Relaxed structures from a DFT study of these cases:
- a 2-atom Al cluster on bare α-Al2O3(0001)
- a single Al adatom on bare α-Al2O3(0001)
- a 3-atom Al cluster on bare α-Al2O3(0001)
- a 4-atom Al cluster on bare α-Al2O3(0001)
- a 5-atom Al cluster on bare α-Al2O3(0001)
- a 6-atom Al cluster on bare α-Al2O3(0001)

They can include metastable forms and reference structures, such as a clean host or a free molecule. Learned potentials proposed many of the starting structures, and made any amorphous part.

A slab (Al57O84, net moment 1 μB), relaxed in r2SCAN+rVV10 with the first 35 atoms held:
141
Lattice="12.5758 0 0 -6.2879 10.891 0 0 0 25.3" pbc="T T F"
Al 0.001 0 2
Al 8.085 1.556 2
Al 3.594 3.112 2
Al -0.897 4.668 2
Al 7.187 6.224 2
Al 2.696 7.78 2
Al -1.796 9.336 2
O 11.002 0.59 2.137
O 1.299 1.069 2.137
O 3.871 1.453 2.137
O 6.511 2.146 2.137
O 9.383 2.625 2.137
O -0.621 3.009 2.137
O 2.019 3.702 2.137
O 4.892 4.181 2.137
O 7.464 4.565 2.137
O -2.472 5.258 2.137
O 0.401 5.737 2.137
O 2.972 6.121 2.137
O 5.612 6.814 2.137
O -4.091 7.293 2.137
O -1.519 7.677 2.137
O 1.121 8.369 2.137
O 3.994 8.848 2.137
O 6.565 9.233 2.137
O -3.37 9.925 2.137
O -0.498 10.404 2.137
O 2.074 10.789 2.137
Al 5.39 1.038 3.002
Al 0.899 2.593 3.002
Al 8.984 4.149 3.002
Al 4.492 5.705 3.002
Al 0.001 7.261 3.002
Al -4.49 8.817 3.002
Al 3.594 10.373 3.002
Al 2.696 0.525 3.285
Al 10.778 2.075 3.285
Al 6.287 3.628 3.286
Al 1.799 5.188 3.286
Al -2.692 6.735 3.275
Al 5.383 8.3 3.285
Al 0.906 9.854 3.284
O 4.255 0.049 4.304
O 6.781 0.557 4.287
O 9.595 0.926 4.277
O -0.214 1.623 4.279
O 2.301 2.117 4.285
O 5.093 2.482 4.288
O 7.863 3.174 4.284
O 10.381 3.67 4.266
O 0.616 4.044 4.274
O 3.377 4.729 4.287
O 5.884 5.22 4.275
O 8.685 5.613 4.281
O -1.111 6.292 4.268
O 1.408 6.783 4.283
O 4.206 7.156 4.282
O 6.972 7.84 4.277
O -3.09 8.358 4.285
O -0.271 8.714 4.269
O 2.492 9.399 4.274
O 5.014 9.895 4.295
O -4.78 10.271 4.295
Al -0.893 4.664 5.149
Al -0.004 0.031 5.199
Al 8.086 1.544 5.184
Al 3.587 3.114 5.189
Al 7.157 6.204 5.168
Al 2.703 7.788 5.186
Al -1.752 9.323 5.159
Al -4.509 8.826 5.502
Al 5.381 1.046 5.603
Al 0.899 2.605 5.598
Al 8.969 4.123 5.601
Al 4.475 5.703 5.599
Al 0.039 7.254 5.607
Al 3.595 10.371 5.598
O 9.193 2.504 6.448
O -2.285 5.148 6.397
O -1.521 7.905 6.418
O 8.366 0.099 6.481
O 11.186 0.475 6.486
O 1.109 0.987 6.482
O 3.866 1.654 6.5
O 6.68 2.042 6.488
O -0.62 3.222 6.465
O 2.189 3.6 6.491
O 4.71 4.087 6.493
O 7.478 4.806 6.479
O 0.198 5.631 6.467
O 2.97 6.331 6.489
O 5.785 6.694 6.468
O 8.31 7.242 6.47
O 1.316 8.275 6.453
O 3.818 8.752 6.484
O 6.629 9.411 6.532
O -0.721 10.298 6.475
O -3.304 9.724 6.638
Al -2.662 6.717 7.212
Al 2.676 0.558 7.546
Al 10.754 2.107 7.481
Al 6.313 3.637 7.506
Al 1.768 5.216 7.503
Al 5.372 8.285 7.509
Al 0.901 9.839 7.486
Al -0.913 4.666 7.73
Al -0.018 0.04 7.805
Al 8.088 1.587 7.77
Al 3.593 3.136 7.771
Al 7.187 6.21 7.766
Al 2.66 7.774 7.776
Al -1.757 9.315 7.793
Al -4.489 8.877 8.193
O 6.959 0.455 8.617
O 9.602 1.149 8.63
O -0.416 1.569 8.638
O 5.115 2.702 8.639
O 7.727 3.128 8.618
O -2.071 3.602 8.561
O 0.588 4.276 8.637
O 3.185 4.655 8.64
O 6.075 5.128 8.649
O 8.792 5.814 8.583
O -1.326 6.257 8.557
O 1.512 6.692 8.621
O 4.2 7.36 8.636
O 6.831 7.76 8.565
O -0.257 8.868 8.59
O 2.292 9.307 8.636
O 5.154 9.791 8.624
O -4.781 10.506 8.633
O -2.186 10.848 8.64
O 2.465 2.043 8.656
O -2.937 8.146 8.66
Al 5.389 1.043 8.811
Al 0.886 2.625 8.828
Al 4.492 5.709 8.815
Al 3.583 10.38 8.796
Al 8.999 4.132 9.233
Al 0.012 7.283 9.245
Al -2.633 6.668 9.884

A slab (Al57O84, net moment 1 μB), relaxed in PBEsol with the first 35 atoms held:
141
Lattice="12.5758 0 0 -6.2879 10.891 0 0 0 25.3" pbc="T T F"
Al 0.001 0 2
Al 8.085 1.556 2
Al 3.594 3.112 2
Al -0.897 4.668 2
Al 7.187 6.224 2
Al 2.696 7.78 2
Al -1.796 9.336 2
O 11.002 0.59 2.137
O 1.299 1.069 2.137
O 3.871 1.453 2.137
O 6.511 2.146 2.137
O 9.383 2.625 2.137
O -0.621 3.009 2.137
O 2.019 3.702 2.137
O 4.892 4.181 2.137
O 7.464 4.565 2.137
O -2.472 5.258 2.137
O 0.401 5.737 2.137
O 2.972 6.121 2.137
O 5.612 6.814 2.137
O -4.091 7.293 2.137
O -1.519 7.677 2.137
O 1.121 8.369 2.137
O 3.994 8.848 2.137
O 6.565 9.233 2.137
O -3.37 9.925 2.137
O -0.498 10.404 2.137
O 2.074 10.789 2.137
Al 5.39 1.038 3.002
Al 0.899 2.593 3.002
Al 8.984 4.149 3.002
Al 4.492 5.705 3.002
Al 0.001 7.261 3.002
Al -4.49 8.817 3.002
Al 3.594 10.373 3.002
Al 2.696 0.525 3.296
Al 10.778 2.075 3.296
Al 6.287 3.628 3.298
Al 1.799 5.189 3.297
Al -2.692 6.736 3.287
Al 5.383 8.3 3.296
Al 0.906 9.854 3.296
O 4.255 0.052 4.314
O 6.782 0.556 4.298
O 9.598 0.926 4.287
O -0.215 1.623 4.289
O 2.301 2.114 4.294
O 5.096 2.483 4.298
O 7.862 3.175 4.293
O 10.381 3.667 4.275
O 0.619 4.043 4.283
O 3.375 4.73 4.297
O 5.882 5.219 4.285
O 8.687 5.613 4.291
O -1.111 6.295 4.277
O 1.408 6.782 4.292
O 4.207 7.157 4.293
O 6.97 7.841 4.287
O -3.091 8.355 4.292
O -0.27 8.715 4.28
O 2.49 9.401 4.284
O 5.013 9.893 4.305
O -4.778 10.272 4.303
Al -0.004 0.027 5.212
Al 8.088 1.546 5.198
Al 3.587 3.114 5.202
Al -0.893 4.666 5.16
Al 7.157 6.204 5.182
Al 2.701 7.789 5.2
Al -1.755 9.323 5.174
Al -4.508 8.825 5.515
Al 5.385 1.045 5.616
Al 0.899 2.603 5.61
Al 8.97 4.125 5.616
Al 4.475 5.703 5.611
Al 0.037 7.254 5.622
Al 3.595 10.371 5.609
O -2.283 5.148 6.414
O -1.52 7.906 6.438
O 8.37 0.098 6.504
O 11.184 0.473 6.508
O 1.111 0.986 6.503
O 3.87 1.652 6.52
O 6.68 2.043 6.51
O 9.194 2.504 6.466
O -0.619 3.217 6.485
O 2.187 3.597 6.512
O 4.71 4.09 6.514
O 7.476 4.806 6.496
O 0.201 5.628 6.481
O 2.97 6.33 6.511
O 5.782 6.695 6.489
O 8.308 7.245 6.491
O 1.316 8.275 6.471
O 3.818 8.756 6.506
O 6.629 9.411 6.548
O -0.716 10.301 6.497
O -3.297 9.727 6.648
Al -2.662 6.718 7.251
Al 10.755 2.107 7.509
Al 6.316 3.64 7.534
Al 1.764 5.215 7.53
Al 5.372 8.284 7.535
Al 0.901 9.84 7.513
Al 2.679 0.553 7.569
Al -0.013 0.036 7.831
Al 8.09 1.591 7.798
Al 3.594 3.135 7.797
Al -0.914 4.666 7.751
Al 7.19 6.21 7.792
Al 2.656 7.774 7.804
Al -1.758 9.31 7.82
Al -4.491 8.869 8.212
O -2.064 3.599 8.597
O 8.793 5.818 8.611
O -1.323 6.254 8.578
O 6.823 7.757 8.602
O -0.254 8.876 8.628
O 6.97 0.451 8.651
O 9.605 1.16 8.666
O -0.424 1.562 8.672
O 2.476 2.032 8.691
O 5.118 2.714 8.672
O 7.725 3.13 8.654
O 0.588 4.285 8.67
O 3.172 4.65 8.673
O 6.083 5.123 8.685
O 1.514 6.687 8.659
O 4.199 7.37 8.67
O -2.933 8.142 8.691
O 2.281 9.303 8.673
O 5.164 9.783 8.658
O -4.775 10.503 8.666
O -2.194 10.841 8.672
Al 5.389 1.043 8.792
Al 0.889 2.623 8.81
Al 4.49 5.707 8.794
Al 3.584 10.38 8.767
Al 9.003 4.139 9.266
Al 0.007 7.283 9.277
Al -2.61 6.659 9.947

A slab (Al57O84, net moment 1 μB), relaxed in rev-vdW-DF2 with the first 35 atoms held:
141
Lattice="12.5758 0 0 -6.2879 10.891 0 0 0 25.3" pbc="T T F"
Al 0.001 0 2
Al 8.085 1.556 2
Al 3.594 3.112 2
Al -0.897 4.668 2
Al 7.187 6.224 2
Al 2.696 7.78 2
Al -1.796 9.336 2
O 11.002 0.59 2.137
O 1.299 1.069 2.137
O 3.871 1.453 2.137
O 6.511 2.146 2.137
O 9.383 2.625 2.137
O -0.621 3.009 2.137
O 2.019 3.702 2.137
O 4.892 4.181 2.137
O 7.464 4.565 2.137
O -2.472 5.258 2.137
O 0.401 5.737 2.137
O 2.972 6.121 2.137
O 5.612 6.814 2.137
O -4.091 7.293 2.137
O -1.519 7.677 2.137
O 1.121 8.369 2.137
O 3.994 8.848 2.137
O 6.565 9.233 2.137
O -3.37 9.925 2.137
O -0.498 10.404 2.137
O 2.074 10.789 2.137
Al 5.39 1.038 3.002
Al 0.899 2.593 3.002
Al 8.984 4.149 3.002
Al 4.492 5.705 3.002
Al 0.001 7.261 3.002
Al -4.49 8.817 3.002
Al 3.594 10.373 3.002
Al 2.696 0.525 3.305
Al 10.778 2.075 3.304
Al 6.287 3.628 3.305
Al 1.799 5.188 3.305
Al -2.692 6.736 3.295
Al 5.383 8.3 3.304
Al 0.906 9.854 3.303
O 4.253 0.05 4.324
O 6.781 0.555 4.306
O 9.597 0.928 4.296
O -0.216 1.624 4.298
O 2.301 2.115 4.303
O 5.095 2.483 4.307
O 7.861 3.174 4.303
O 10.381 3.668 4.285
O 0.618 4.046 4.294
O 3.375 4.73 4.306
O 5.884 5.218 4.295
O 8.687 5.614 4.301
O -1.112 6.293 4.288
O 1.408 6.781 4.302
O 4.207 7.158 4.301
O 6.97 7.841 4.297
O -3.09 8.354 4.305
O -0.27 8.714 4.288
O 2.489 9.4 4.293
O 5.013 9.893 4.314
O -4.778 10.273 4.314
Al -0.004 0.03 5.222
Al 8.085 1.544 5.208
Al 3.587 3.114 5.213
Al -0.894 4.664 5.175
Al 7.158 6.205 5.194
Al 2.704 7.788 5.21
Al -1.753 9.322 5.185
Al -4.508 8.826 5.537
Al 5.382 1.045 5.635
Al 0.9 2.606 5.63
Al 8.97 4.125 5.629
Al 4.476 5.702 5.631
Al 0.038 7.253 5.636
Al 3.594 10.371 5.63
O -2.285 5.148 6.438
O 8.362 0.098 6.519
O 11.185 0.48 6.524
O 1.111 0.986 6.519
O 3.863 1.652 6.536
O 6.68 2.044 6.524
O 9.195 2.505 6.487
O -0.622 3.22 6.503
O 2.19 3.604 6.529
O 4.713 4.084 6.53
O 7.476 4.802 6.518
O 0.202 5.63 6.505
O 2.969 6.329 6.525
O 5.786 6.697 6.505
O 8.311 7.24 6.51
O -1.52 7.904 6.459
O 1.315 8.277 6.491
O 3.82 8.751 6.521
O -0.716 10.297 6.513
O 6.622 9.412 6.567
O -3.3 9.731 6.676
Al -2.66 6.716 7.272
Al 10.755 2.107 7.524
Al 6.311 3.636 7.547
Al 1.769 5.215 7.545
Al 5.372 8.285 7.548
Al 0.901 9.84 7.529
Al 2.677 0.558 7.585
Al -0.019 0.041 7.848
Al 8.087 1.584 7.815
Al 3.594 3.136 7.816
Al -0.912 4.667 7.778
Al 7.189 6.209 7.813
Al 2.662 7.774 7.821
Al -1.756 9.315 7.84
Al -4.489 8.877 8.273
O -2.068 3.6 8.624
O 8.79 5.813 8.648
O -1.321 6.256 8.619
O 6.824 7.757 8.629
O 6.963 0.452 8.68
O 9.602 1.154 8.693
O -0.421 1.566 8.701
O 2.471 2.039 8.718
O 5.115 2.707 8.701
O 7.721 3.124 8.677
O 0.59 4.28 8.701
O 3.182 4.652 8.702
O 6.08 5.125 8.713
O 1.519 6.689 8.68
O 4.201 7.366 8.698
O -2.931 8.148 8.725
O -0.254 8.873 8.652
O 2.289 9.305 8.699
O 5.159 9.788 8.686
O -4.781 10.513 8.696
O -2.191 10.845 8.703
Al 5.389 1.042 8.894
Al 0.887 2.623 8.908
Al 4.493 5.709 8.896
Al 3.584 10.38 8.879
Al 8.996 4.128 9.297
Al 0.018 7.284 9.313
Al -2.622 6.667 9.986

A slab (Al58O84), relaxed in r2SCAN+rVV10 with the first 35 atoms held:
142
Lattice="12.5758 0 0 -6.2879 10.891 0 0 0 25.3" pbc="T T F"
Al 0.001 0 2
Al 8.085 1.556 2
Al 3.594 3.112 2
Al -0.897 4.668 2
Al 7.187 6.224 2
Al 2.696 7.78 2
Al -1.796 9.336 2
O 11.002 0.59 2.137
O 1.299 1.069 2.137
O 3.871 1.453 2.137
O 6.511 2.146 2.137
O 9.383 2.625 2.137
O -0.621 3.009 2.137
O 2.019 3.702 2.137
O 4.892 4.181 2.137
O 7.464 4.565 2.137
O -2.472 5.258 2.137
O 0.401 5.737 2.137
O 2.972 6.121 2.137
O 5.612 6.814 2.137
O -4.091 7.293 2.137
O -1.519 7.677 2.137
O 1.121 8.369 2.137
O 3.994 8.848 2.137
O 6.565 9.233 2.137
O -3.37 9.925 2.137
O -0.498 10.404 2.137
O 2.074 10.789 2.137
Al 5.39 1.038 3.002
Al 0.899 2.593 3.002
Al 8.984 4.149 3.002
Al 4.492 5.705 3.002
Al 0.001 7.261 3.002
Al -4.49 8.817 3.002
Al 3.594 10.373 3.002
Al 2.694 0.522 3.284
Al 10.776 2.069 3.282
Al 6.289 3.628 3.282
Al 1.804 5.182 3.281
Al -2.701 6.745 3.268
Al 5.391 8.301 3.28
Al 0.905 9.86 3.281
O 4.275 0.075 4.274
O 6.791 0.561 4.281
O 9.588 0.922 4.274
O -0.212 1.629 4.293
O 2.297 2.128 4.291
O 5.101 2.49 4.285
O 7.869 3.167 4.281
O 10.381 3.659 4.268
O 0.61 4.068 4.306
O 3.378 4.726 4.282
O 5.889 5.223 4.265
O 8.701 5.598 4.26
O -1.096 6.276 4.28
O 1.406 6.787 4.29
O 4.207 7.153 4.273
O 6.972 7.85 4.257
O -3.071 8.349 4.277
O -0.289 8.713 4.275
O 2.469 9.38 4.297
O 4.987 9.901 4.278
O -4.778 10.278 4.285
Al 7.18 6.224 5.13
Al 12.562 0.007 5.195
Al 8.088 1.544 5.191
Al 3.598 3.114 5.193
Al -0.927 4.634 5.164
Al 2.729 7.765 5.197
Al -1.796 9.375 5.169
Al 0.017 7.269 5.485
Al 5.395 1.056 5.598
Al 0.91 2.594 5.609
Al 8.962 4.116 5.605
Al 4.501 5.695 5.596
Al -4.506 8.851 5.597
Al 3.592 10.377 5.598
O 7.472 4.793 6.446
O -2.27 5.146 6.41
O 5.797 6.71 6.438
O 8.302 7.191 6.372
O 6.554 9.461 6.446
O 8.368 0.099 6.488
O 11.172 0.487 6.493
O 1.125 0.972 6.507
O 3.878 1.656 6.498
O 6.694 2.042 6.488
O 9.209 2.504 6.456
O -0.605 3.253 6.491
O 2.194 3.603 6.506
O 4.72 4.08 6.485
O 2.995 6.328 6.475
O -1.471 7.855 6.463
O 1.226 8.218 6.543
O 3.798 8.745 6.482
O -3.168 9.796 6.481
O -0.687 10.318 6.468
O 0.199 5.777 6.624
Al -2.734 6.731 7.181
Al 2.687 0.486 7.528
Al 10.759 2.09 7.514
Al 6.332 3.642 7.498
Al 5.428 8.3 7.468
Al 0.899 9.886 7.516
Al 1.847 5.183 7.551
Al 7.198 6.236 7.687
Al 8.102 1.604 7.783
Al 3.617 3.1 7.774
Al -0.942 4.641 7.803
Al 2.749 7.77 7.808
Al -1.803 9.354 7.766
Al -6.256 10.865 7.788
Al 0.081 7.251 8.121
O 8.794 5.823 8.513
O 6.847 7.762 8.52
O 6.975 0.471 8.64
O 9.608 1.145 8.649
O -0.391 1.525 8.632
O 2.479 1.997 8.648
O 5.139 2.703 8.642
O 7.738 3.141 8.617
O 10.475 3.597 8.632
O 0.606 4.251 8.643
O 6.111 5.141 8.608
O -1.32 6.269 8.628
O 1.612 6.667 8.629
O 4.271 7.349 8.632
O -2.941 8.174 8.591
O -0.285 8.88 8.564
O 2.313 9.31 8.622
O 5.175 9.771 8.632
O 3.243 4.628 8.659
O -4.744 10.378 8.654
O -2.182 10.854 8.659
Al 5.399 1.045 8.822
Al 0.905 2.593 8.813
Al 3.607 10.379 8.794
Al 4.539 5.7 8.882
Al 8.952 4.179 9.307
Al -4.532 8.755 9.273
Al -2.66 6.762 9.818
Al 7.777 6.224 11.214

A slab (Al58O84), relaxed in r2SCAN+rVV10 with the first 35 atoms held:
142
Lattice="12.5758 0 0 -6.2879 10.891 0 0 0 25.3" pbc="T T F"
Al 0.001 0 2
Al 8.085 1.556 2
Al 3.594 3.112 2
Al -0.897 4.668 2
Al 7.187 6.224 2
Al 2.696 7.78 2
Al -1.796 9.336 2
O 11.002 0.59 2.137
O 1.299 1.069 2.137
O 3.871 1.453 2.137
O 6.511 2.146 2.137
O 9.383 2.625 2.137
O -0.621 3.009 2.137
O 2.019 3.702 2.137
O 4.892 4.181 2.137
O 7.464 4.565 2.137
O -2.472 5.258 2.137
O 0.401 5.737 2.137
O 2.972 6.121 2.137
O 5.612 6.814 2.137
O -4.091 7.293 2.137
O -1.519 7.677 2.137
O 1.121 8.369 2.137
O 3.994 8.848 2.137
O 6.565 9.233 2.137
O -3.37 9.925 2.137
O -0.498 10.404 2.137
O 2.074 10.789 2.137
Al 5.39 1.038 3.002
Al 0.899 2.593 3.002
Al 8.984 4.149 3.002
Al 4.492 5.705 3.002
Al 0.001 7.261 3.002
Al -4.49 8.817 3.002
Al 3.594 10.373 3.002
Al 2.692 0.524 3.283
Al 10.776 2.07 3.286
Al 6.289 3.628 3.295
Al 1.805 5.179 3.285
Al -2.706 6.742 3.273
Al 5.396 8.299 3.289
Al 0.906 9.864 3.28
O 4.276 0.074 4.261
O 6.791 0.555 4.284
O 9.58 0.926 4.285
O -0.224 1.634 4.276
O 2.294 2.134 4.275
O 5.105 2.492 4.286
O 7.873 3.174 4.283
O 10.378 3.667 4.283
O 0.606 4.074 4.306
O 3.384 4.732 4.286
O 5.902 5.228 4.296
O 8.705 5.596 4.285
O -1.104 6.27 4.279
O 1.406 6.793 4.295
O 4.223 7.153 4.282
O 6.977 7.837 4.28
O -3.077 8.332 4.266
O -0.294 8.71 4.259
O 2.461 9.373 4.308
O 4.977 9.898 4.276
O -4.782 10.271 4.272
Al -1.811 9.366 5.117
Al 12.563 0.008 5.167
Al 8.078 1.557 5.195
Al 3.596 3.112 5.193
Al -0.931 4.641 5.187
Al 7.199 6.221 5.198
Al 2.746 7.753 5.196
Al -0.012 7.272 5.445
Al 5.398 1.051 5.629
Al 0.905 2.611 5.596
Al 8.965 4.137 5.598
Al 4.529 5.692 5.612
Al -4.518 8.823 5.611
Al 3.578 10.368 5.605
O 1.102 0.99 6.443
O 8.313 7.19 6.449
O 6.532 9.451 6.431
O -3.169 9.806 6.413
O -0.685 10.281 6.449
O 8.352 0.092 6.502
O 11.158 0.491 6.474
O 3.861 1.653 6.461
O 6.709 2.04 6.469
O 9.203 2.535 6.494
O -0.605 3.264 6.488
O 2.202 3.6 6.495
O 4.726 4.071 6.502
O 7.492 4.774 6.51
O -2.278 5.151 6.487
O 3.014 6.329 6.477
O 5.815 6.71 6.511
O -1.471 7.839 6.463
O 3.779 8.74 6.499
O 0.215 5.768 6.588
O 1.171 8.208 6.575
Al 2.674 0.51 7.441
Al -2.734 6.739 7.398
Al 10.762 2.075 7.487
Al 6.289 3.601 7.523
Al 1.888 5.154 7.545
Al 5.471 8.311 7.533
Al 0.866 9.9 7.546
Al -1.822 9.379 7.639
Al 6.288 10.884 7.735
Al 8.025 1.535 7.798
Al 3.65 3.048 7.796
Al -0.897 4.677 7.826
Al 7.212 6.275 7.811
Al 2.778 7.771 7.824
Al 0.144 7.219 7.93
O -4.76 10.437 8.483
O 6.875 0.441 8.641
O 9.58 1.145 8.636
O -0.403 1.529 8.604
O 2.472 1.977 8.625
O 5.147 2.602 8.637
O 0.638 4.242 8.636
O 8.759 5.817 8.628
O -1.244 6.33 8.638
O 1.631 6.653 8.596
O 6.908 7.83 8.65
O -2.9 8.224 8.578
O -0.369 8.783 8.604
O 2.285 9.304 8.634
O 5.155 9.798 8.625
O -2.203 10.823 8.619
O 7.685 3.069 8.659
O -2.02 3.58 8.655
O 3.258 4.595 8.66
O 6.111 5.12 8.662
O 4.289 7.349 8.666
Al 0.906 2.578 8.807
Al 8.968 4.146 8.79
Al 3.581 10.383 8.812
Al 4.535 5.685 8.862
Al 5.356 1.003 9.341
Al -4.448 8.938 9.319
Al -1.576 7.851 9.94
Al -2.593 10.355 10.707

A slab (Al58O84), relaxed in r2SCAN+rVV10 with the first 35 atoms held:
142
Lattice="12.5758 0 0 -6.2879 10.891 0 0 0 25.3" pbc="T T F"
Al 0.001 0 2
Al 8.085 1.556 2
Al 3.594 3.112 2
Al -0.897 4.668 2
Al 7.187 6.224 2
Al 2.696 7.78 2
Al -1.796 9.336 2
O 11.002 0.59 2.137
O 1.299 1.069 2.137
O 3.871 1.453 2.137
O 6.511 2.146 2.137
O 9.383 2.625 2.137
O -0.621 3.009 2.137
O 2.019 3.702 2.137
O 4.892 4.181 2.137
O 7.464 4.565 2.137
O -2.472 5.258 2.137
O 0.401 5.737 2.137
O 2.972 6.121 2.137
O 5.612 6.814 2.137
O -4.091 7.293 2.137
O -1.519 7.677 2.137
O 1.121 8.369 2.137
O 3.994 8.848 2.137
O 6.565 9.233 2.137
O -3.37 9.925 2.137
O -0.498 10.404 2.137
O 2.074 10.789 2.137
Al 5.39 1.038 3.002
Al 0.899 2.593 3.002
Al 8.984 4.149 3.002
Al 4.492 5.705 3.002
Al 0.001 7.261 3.002
Al -4.49 8.817 3.002
Al 3.594 10.373 3.002
Al 2.701 0.524 3.271
Al 10.777 2.081 3.287
Al 6.291 3.629 3.283
Al 1.794 5.188 3.285
Al -2.692 6.734 3.285
Al 5.383 8.295 3.285
Al 0.903 9.854 3.288
O 4.275 0.043 4.28
O 6.8 0.554 4.288
O 9.603 0.926 4.296
O -0.225 1.629 4.272
O 2.295 2.113 4.262
O 5.111 2.485 4.258
O 7.877 3.181 4.281
O 10.378 3.682 4.277
O 0.606 4.05 4.283
O 3.375 4.737 4.266
O 5.889 5.227 4.274
O 8.687 5.622 4.3
O -1.113 6.287 4.283
O 1.402 6.785 4.287
O 4.204 7.16 4.285
O 6.972 7.838 4.291
O -3.088 8.341 4.277
O -0.274 8.709 4.277
O 2.491 9.396 4.294
O 5.015 9.885 4.309
O -4.793 10.26 4.282
Al 3.598 3.119 5.128
Al -0.013 0.041 5.166
Al 8.098 1.567 5.195
Al -0.91 4.671 5.191
Al 7.156 6.203 5.195
Al 2.696 7.774 5.192
Al -1.761 9.316 5.17
Al -4.492 8.8 5.485
Al 5.429 1.033 5.599
Al 0.881 2.629 5.607
Al 8.988 4.15 5.602
Al 4.478 5.704 5.601
Al 0.015 7.248 5.602
Al 3.589 10.364 5.613
O 1.099 0.952 6.414
O 3.877 1.663 6.376
O 6.713 2.04 6.449
O 2.214 3.579 6.448
O 4.709 4.072 6.437
O 8.364 0.098 6.511
O 11.206 0.457 6.495
O 9.208 2.53 6.495
O -0.637 3.223 6.46
O 7.471 4.789 6.484
O -2.301 5.153 6.489
O 0.22 5.628 6.489
O 2.97 6.323 6.484
O 5.783 6.692 6.474
O 8.302 7.283 6.548
O -1.499 7.884 6.47
O 1.293 8.261 6.5
O 3.822 8.746 6.509
O -3.241 9.793 6.468
O -0.711 10.295 6.487
O 6.699 9.391 6.621
Al 2.704 0.56 7.182
Al 10.805 2.086 7.516
Al 6.271 3.6 7.465
Al 1.787 5.144 7.497
Al -2.665 6.726 7.517
Al 0.877 9.877 7.529
Al 5.363 8.257 7.551
Al 3.599 3.098 7.684
Al 0 0.053 7.807
Al 8.049 1.544 7.791
Al -0.863 4.629 7.786
Al 7.15 6.184 7.81
Al 2.676 7.764 7.775
Al -1.773 9.332 7.77
Al -4.534 8.751 8.115
O 2.449 1.919 8.516
O 5.096 2.64 8.517
O 4.061 0.015 8.598
O 9.603 1.134 8.636
O -0.321 1.578 8.634
O 7.672 3.082 8.632
O 0.65 4.176 8.615
O 3.195 4.585 8.608
O 6.024 5.077 8.634
O 8.704 5.79 8.622
O -1.28 6.173 8.642
O 1.571 6.647 8.644
O 6.767 7.722 8.627
O -2.942 8.255 8.567
O 2.289 9.302 8.65
O 5.175 9.797 8.644
O -4.689 10.456 8.626
O 6.871 0.478 8.656
O -2.016 3.556 8.65
O 4.186 7.322 8.662
O -0.285 8.91 8.661
Al 8.982 4.136 8.796
Al 0.006 7.249 8.824
Al 3.592 10.368 8.816
Al 4.463 5.665 8.903
Al 5.356 1.108 9.263
Al 0.945 2.609 9.315
Al 2.693 0.475 9.819
Al 3.251 2.616 11.189
